Relaxed surfaces of Fe5Co6Si (Immm)

Miller indices refer to the conventional cell with roughly a = 4.0 Å, b = 5.7 Å, c = 12.0 Å. A slab's termination, or an adsorbate's site, needn't be the most stable one. Unless it was free, the lattice is the bulk crystal's, which may come from another functional.

A (001) slab (12 Co, 10 Fe and 2 Si atoms, net moment 50.1 μB), relaxed in r2SCAN with the first 8 atoms held:
24
Lattice="3.9989 0 0 0 5.6531 0 0 0 24.1469" pbc="T T F"
Si 1.999 0 11.075
Co 0 1.405 11.075
Fe 1.999 2.827 11.075
Co 0 4.248 11.075
Fe 0 0 13.075
Co 1.999 1.411 13.072
Fe 0 2.827 13.078
Co 1.999 4.242 13.072
Fe 1.999 0 7.063
Fe 1.999 2.827 7.08
Co 0 1.413 7.161
Co 0 4.24 7.161
Fe 0 0 9.068
Co 1.999 1.411 9.087
Fe 0 2.827 9.057
Co 1.999 4.242 9.087
Fe 1.999 0 15.115
Co 0 1.405 15.064
Fe 1.999 2.827 15.068
Co 0 4.248 15.064
Co 1.999 1.453 17.009
Co 1.999 4.2 17.009
Fe 0 0 17.085
Si 0 2.827 17.061

A (100) slab (36 Co, 30 Fe and 6 Si atoms, net moment 149.4 μB), relaxed in r2SCAN:
72
Lattice="5.6531 0 0 0 12.0041 0 0 0 24.1372" pbc="T T F"
Fe 0 0 7.096
Si 2.827 0 7.104
Co 1.438 1.992 7.147
Co 4.215 1.992 7.147
Fe 0 3.995 7.057
Fe 2.827 4.038 7.052
Fe 0 8.009 7.057
Fe 2.827 7.966 7.052
Co 1.438 10.012 7.147
Co 4.215 10.012 7.147
Co 1.392 6.002 7.205
Co 4.261 6.002 7.205
Fe 0 2.008 9.041
Fe 0 9.996 9.041
Co 1.412 0 9.106
Co 4.241 0 9.106
Fe 2.827 2 9.066
Co 1.413 3.997 9.076
Co 4.24 3.997 9.076
Si 0 6.002 9.097
Fe 2.827 6.002 9.076
Co 1.413 8.007 9.076
Co 4.24 8.007 9.076
Fe 2.827 10.004 9.066
Fe 0 0 11.075
Si 2.827 0 11.075
Co 1.41 1.998 11.079
Co 4.243 1.998 11.079
Fe 0 3.996 11.064
Fe 2.827 3.998 11.064
Co 1.403 6.002 11.076
Co 4.25 6.002 11.076
Fe 0 8.008 11.064
Fe 2.827 8.006 11.064
Co 1.41 10.006 11.079
Co 4.243 10.006 11.079
Co 1.423 0 13.061
Co 4.23 0 13.061
Fe 0 2.004 13.073
Fe 2.827 2.006 13.073
Co 1.416 4.004 13.058
Co 4.237 4.004 13.058
Si 0 6.002 13.063
Fe 2.827 6.002 13.063
Co 1.416 8 13.058
Co 4.237 8 13.058
Fe 0 10 13.073
Fe 2.827 9.998 13.073
Si 2.827 0 15.04
Co 1.415 6.002 15.031
Co 4.238 6.002 15.031
Fe 0 0 15.061
Co 1.414 2.005 15.061
Co 4.24 2.005 15.061
Fe 0 4.002 15.071
Fe 2.827 3.994 15.096
Fe 0 8.002 15.071
Fe 2.827 8.01 15.096
Co 1.414 9.999 15.061
Co 4.24 9.999 15.061
Co 1.435 0 16.932
Co 4.218 0 16.932
Co 1.388 4.01 16.991
Co 4.265 4.01 16.991
Si 0 6.002 17.033
Fe 2.827 6.002 17.041
Co 1.388 7.995 16.991
Co 4.265 7.995 16.991
Fe 0 1.964 17.085
Fe 2.827 2.007 17.08
Fe 0 10.04 17.085
Fe 2.827 9.997 17.08

A (123) slab (36 Co, 30 Fe and 6 Si atoms, net moment 149.3 μB), relaxed in r2SCAN:
72
Lattice="6.929 0 0 -0.0018 9.794 0 0 0 24.1488" pbc="T T F"
Fe 4.609 1.603 7.063
Fe 2.327 3.26 7.073
Si 6.919 4.914 7.115
Fe 4.617 6.53 7.077
Fe 2.312 8.177 7.058
Fe 6.911 9.788 7.081
Co 2.3 0.814 7.162
Co 6.907 2.473 7.161
Co 4.638 4.064 7.155
Co 2.287 5.72 7.151
Co 0.007 7.335 7.202
Co 4.628 8.961 7.199
Fe 3.461 4.897 9.045
Co 5.77 0.815 9.091
Fe 1.151 1.632 9.051
Co 3.463 2.451 9.076
Fe 5.768 3.264 9.08
Co 1.158 4.077 9.106
Co 5.769 5.72 9.112
Fe 1.16 6.524 9.078
Co 3.466 7.34 9.078
Si 5.779 8.155 9.09
Co 1.151 8.972 9.083
Fe 3.462 9.793 9.068
Fe 0.001 0.005 11.068
Co 2.313 0.819 11.079
Si 4.618 1.637 11.07
Co 0 2.445 11.085
Fe 2.317 3.262 11.075
Co 4.611 4.08 11.088
Fe 0.004 4.896 11.08
Co 2.32 5.713 11.09
Fe 4.615 6.529 11.081
Co 0.001 7.348 11.086
Fe 2.31 8.162 11.071
Co 4.624 8.98 11.07
Fe 3.475 0.003 13.068
Co 5.771 0.82 13.059
Fe 1.157 1.636 13.069
Co 3.479 2.452 13.061
Fe 5.773 3.271 13.074
Co 1.162 4.087 13.064
Si 3.472 4.896 13.078
Co 5.778 5.714 13.07
Fe 1.161 6.527 13.081
Co 3.464 7.347 13.078
Fe 5.779 8.165 13.078
Co 1.158 8.978 13.063
Co 2.321 0.813 15.037
Co 0.003 2.455 15.043
Fe 0.002 0.008 15.07
Fe 4.629 1.635 15.103
Fe 2.322 3.269 15.069
Co 4.627 4.082 15.073
Fe 0.01 4.9 15.097
Co 2.32 5.718 15.058
Fe 4.627 6.534 15.081
Co 0.009 7.354 15.066
Si 2.309 8.172 15.059
Co 4.623 8.986 15.07
Co 3.46 7.365 16.95
Co 1.152 8.991 16.947
Co 5.803 0.813 16.998
Si 1.172 1.619 17.034
Co 3.452 2.469 16.994
Co 1.183 4.06 16.988
Co 5.791 5.719 16.987
Fe 3.473 0.003 17.072
Fe 5.763 3.273 17.076
Fe 3.482 4.929 17.086
Fe 1.177 6.538 17.068
Fe 5.776 8.15 17.091

A (011) slab (24 Co, 20 Fe and 4 Si atoms, net moment 102 μB), relaxed in r2SCAN:
48
Lattice="6.929 0 0 -2.3078 7.6576 0 0 0 24.3687" pbc="T T F"
Si 1.145 0.351 7.288
Co 3.422 1.018 7.628
Co 2.139 4.832 7.611
Fe 5.775 1.682 7.939
Fe 4.579 5.612 7.953
Co 1.191 2.426 8.394
Co -0.005 6.285 8.397
Fe 3.497 3.142 8.708
Fe 2.301 6.955 8.741
Co 5.774 3.829 9.156
Co 4.577 7.645 9.258
Fe 1.148 4.518 9.642
Fe 2.319 0.703 9.657
Co 4.628 1.395 10.049
Co 3.469 5.221 10.05
Fe 0.008 2.106 10.47
Fe -1.146 5.905 10.472
Co 2.321 2.787 10.926
Co 1.165 6.616 10.922
Fe 4.621 3.482 11.312
Fe 3.449 7.303 11.35
Co 1.145 0.346 11.768
Co -0.002 4.174 11.772
Si 3.456 1.046 12.181
Si 2.308 4.868 12.187
Co 5.766 1.74 12.596
Co 4.62 5.567 12.6
Fe 0.007 6.269 13.019
Fe 1.143 2.432 13.057
Co 3.444 3.126 13.442
Co 2.292 6.956 13.447
Fe 6.91 0.009 13.897
Fe 5.756 3.808 13.899
Co 2.295 0.693 14.318
Co 1.136 4.518 14.319
Fe 4.616 1.396 14.726
Fe 3.445 5.21 14.712
Co -1.12 5.927 15.111
Co -0.01 2.085 15.212
Fe 1.156 6.616 15.628
Fe 2.267 2.772 15.661
Co 4.573 3.488 15.975
Co 3.462 7.286 15.971
Fe 1.186 0.301 16.415
Fe -0.011 4.231 16.43
Co 2.343 4.896 16.74
Co 3.625 1.082 16.758
Si 4.619 5.563 17.08
